Relaxed structures from a DFT study of (CH3)3CNH2 adsorbed on Ni(111)

They can include metastable forms and reference structures, such as a clean host or a free molecule. Learned potentials proposed many of the starting structures, and made any amorphous part.

A slab (C4H11NNi64, net moment 39.4 μB), relaxed in rev-vdW-DF2 with the first 32 atoms held:
80
Lattice="9.8909 0 0 -4.9455 8.5658 0 0 0 25" pbc="T T F"
Ni 0 0 6
Ni 2.473 0 6
Ni 4.946 0 6
Ni 7.418 0 6
Ni -1.236 2.141 6
Ni 1.236 2.141 6
Ni 3.709 2.141 6
Ni 6.182 2.141 6
Ni -2.473 4.283 6
Ni 0 4.283 6
Ni 2.473 4.283 6
Ni 4.946 4.283 6
Ni -3.709 6.424 6
Ni -1.236 6.424 6
Ni 1.236 6.424 6
Ni 3.709 6.424 6
Ni 0 1.428 8.019
Ni 2.473 1.428 8.019
Ni 4.946 1.428 8.019
Ni 7.418 1.428 8.019
Ni -1.236 3.569 8.019
Ni 1.236 3.569 8.019
Ni 3.709 3.569 8.019
Ni 6.182 3.569 8.019
Ni -2.473 5.71 8.019
Ni 0 5.71 8.019
Ni 2.473 5.71 8.019
Ni 4.946 5.71 8.019
Ni -3.709 7.852 8.019
Ni -1.236 7.852 8.019
Ni 1.236 7.852 8.019
Ni 3.709 7.852 8.019
Ni 1.24 0.714 10.03
Ni 3.714 0.712 10.025
Ni 8.658 0.712 10.025
Ni 0.002 2.854 10.028
Ni 2.48 2.854 10.028
Ni -1.23 4.992 10.024
Ni 1.24 4.994 10.03
Ni 3.711 4.992 10.024
Ni 6.186 4.994 10.021
Ni -2.468 7.135 10.031
Ni 0.007 7.14 10.029
Ni 2.474 7.139 10.029
Ni 4.949 7.135 10.031
Ni 6.186 0.731 10.066
Ni 4.965 2.843 10.06
Ni 7.407 2.843 10.059
Ni -1.213 2.138 12.013
Ni 1.24 2.141 12.031
Ni 3.692 2.138 12.013
Ni -2.462 4.301 12.001
Ni 0.004 4.282 12.031
Ni 2.475 4.282 12.031
Ni 4.94 4.302 12.002
Ni -3.705 6.424 12.031
Ni -1.234 6.419 12.029
Ni 1.239 6.418 12.027
Ni 3.713 6.42 12.028
Ni 2.49 8.549 12.019
Ni -4.936 8.561 12.026
Ni -2.476 8.561 12.025
Ni -0.009 8.55 12.018
Ni 6.186 2.128 12.242
N 6.187 2.42 14.255
H -0.007 8.528 14.342
H 2.507 8.539 14.345
H 5.368 3.034 14.376
H 7.004 3.037 14.377
C 4.933 0.556 15.276
C 7.449 0.564 15.28
H 4.018 1.169 15.279
H 8.36 1.183 15.291
C 6.188 1.415 15.38
H -0.062 8.417 16.119
H 2.552 8.422 16.121
C 6.183 2.203 16.699
H 5.287 2.839 16.775
H 7.074 2.845 16.778
H 6.184 1.514 17.556

A slab (C4H11NNi64, net moment 39.4 μB), relaxed in rev-vdW-DF2 with the first 32 atoms held:
80
Lattice="9.8909 0 0 -4.9455 8.5658 0 0 0 25" pbc="T T F"
Ni 0 0 6
Ni 2.473 0 6
Ni 4.946 0 6
Ni 7.418 0 6
Ni -1.236 2.141 6
Ni 1.236 2.141 6
Ni 3.709 2.141 6
Ni 6.182 2.141 6
Ni -2.473 4.283 6
Ni 0 4.283 6
Ni 2.473 4.283 6
Ni 4.946 4.283 6
Ni -3.709 6.424 6
Ni -1.236 6.424 6
Ni 1.236 6.424 6
Ni 3.709 6.424 6
Ni 0 1.428 8.019
Ni 2.473 1.428 8.019
Ni 4.946 1.428 8.019
Ni 7.418 1.428 8.019
Ni -1.236 3.569 8.019
Ni 1.236 3.569 8.019
Ni 3.709 3.569 8.019
Ni 6.182 3.569 8.019
Ni -2.473 5.71 8.019
Ni 0 5.71 8.019
Ni 2.473 5.71 8.019
Ni 4.946 5.71 8.019
Ni -3.709 7.852 8.019
Ni -1.236 7.852 8.019
Ni 1.236 7.852 8.019
Ni 3.709 7.852 8.019
Ni 1.24 0.711 10.03
Ni 3.711 0.708 10.024
Ni 6.186 0.711 10.021
Ni 8.661 0.709 10.024
Ni 0.007 2.856 10.029
Ni 2.474 2.856 10.029
Ni 4.949 2.852 10.031
Ni 7.423 2.852 10.031
Ni -1.232 4.995 10.025
Ni 3.712 4.995 10.025
Ni 6.186 4.997 10.03
Ni -2.466 7.137 10.028
Ni 4.947 7.137 10.028
Ni 1.241 5.013 10.065
Ni 0.019 7.126 10.06
Ni 2.462 7.126 10.059
Ni 4.94 0.018 12.003
Ni 7.429 0.017 12.001
Ni -1.234 2.136 12.029
Ni 1.239 2.134 12.026
Ni 3.713 2.136 12.028
Ni 6.185 2.141 12.031
Ni -0.01 4.267 12.017
Ni 2.489 4.266 12.019
Ni 4.955 4.277 12.026
Ni 7.415 4.277 12.025
Ni -3.706 6.423 12.031
Ni -1.254 6.421 12.013
Ni 3.732 6.42 12.013
Ni -4.942 8.564 12.031
Ni -2.471 8.565 12.031
Ni 1.24 6.41 12.241
H 2.464 4.22 14.337
H -0.047 4.255 14.337
N 1.246 6.696 14.255
H 0.437 7.323 14.377
H 2.073 7.297 14.379
C 2.474 4.812 15.272
C -0.041 4.85 15.27
H 3.396 5.415 15.279
H -0.945 5.481 15.272
C 1.229 5.686 15.376
H -0.104 4.147 16.114
H 2.512 4.104 16.113
C 1.239 6.47 16.697
H 0.355 7.121 16.775
H 2.142 7.096 16.777
H 1.229 5.779 17.553

A slab (C4H11NNi64, net moment 39.4 μB), relaxed in rev-vdW-DF2 with the first 32 atoms held:
80
Lattice="9.8909 0 0 -4.9455 8.5658 0 0 0 25" pbc="T T F"
Ni 0 0 6
Ni 2.473 0 6
Ni 4.946 0 6
Ni 7.418 0 6
Ni -1.236 2.141 6
Ni 1.236 2.141 6
Ni 3.709 2.141 6
Ni 6.182 2.141 6
Ni -2.473 4.283 6
Ni 0 4.283 6
Ni 2.473 4.283 6
Ni 4.946 4.283 6
Ni -3.709 6.424 6
Ni -1.236 6.424 6
Ni 1.236 6.424 6
Ni 3.709 6.424 6
Ni 0 1.428 8.019
Ni 2.473 1.428 8.019
Ni 4.946 1.428 8.019
Ni 7.418 1.428 8.019
Ni -1.236 3.569 8.019
Ni 1.236 3.569 8.019
Ni 3.709 3.569 8.019
Ni 6.182 3.569 8.019
Ni -2.473 5.71 8.019
Ni 0 5.71 8.019
Ni 2.473 5.71 8.019
Ni 4.946 5.71 8.019
Ni -3.709 7.852 8.019
Ni -1.236 7.852 8.019
Ni 1.236 7.852 8.019
Ni 3.709 7.852 8.019
Ni 3.712 0.715 10.024
Ni 6.191 0.712 10.029
Ni 2.477 2.85 10.028
Ni 7.424 2.848 10.029
Ni 0.004 2.852 10.025
Ni 4.949 2.853 10.03
Ni -1.233 4.994 10.031
Ni 1.243 4.993 10.03
Ni 3.716 4.996 10.028
Ni 6.182 4.994 10.024
Ni -2.469 7.136 10.021
Ni 0.004 7.137 10.031
Ni 2.478 7.136 10.025
Ni 1.225 0.702 10.059
Ni 8.675 0.702 10.067
Ni 4.949 7.154 10.059
Ni 3.713 2.14 12.031
Ni 6.18 2.142 12.027
Ni -1.24 2.158 12.019
Ni 1.247 2.156 12.012
Ni -2.472 4.283 12.028
Ni 0.004 4.288 12.025
Ni 2.477 4.28 12.032
Ni 4.949 4.28 12.031
Ni -3.692 6.404 12.002
Ni -1.232 6.421 12.032
Ni 1.234 6.418 12.025
Ni 3.702 6.407 12.011
Ni -2.447 8.56 12.002
Ni 0 8.564 12.028
Ni 2.455 8.56 12.018
Ni 9.883 0.004 12.241
H 8.602 2.148 14.339
N -4.694 8.424 14.253
H 2.438 8.518 14.341
H 1.186 0.276 14.375
H 5.337 7.411 14.375
C -0.768 1.862 15.272
H 0.214 2.362 15.276
H 3.055 7.13 15.276
C 2.958 8.227 15.273
C 9.262 0.347 15.376
H 8.532 2.248 16.116
H 2.319 8.523 16.118
C -4.887 8.532 16.696
H 1.051 0.438 16.774
H 5.129 7.441 16.774
H 9.346 0.302 17.553
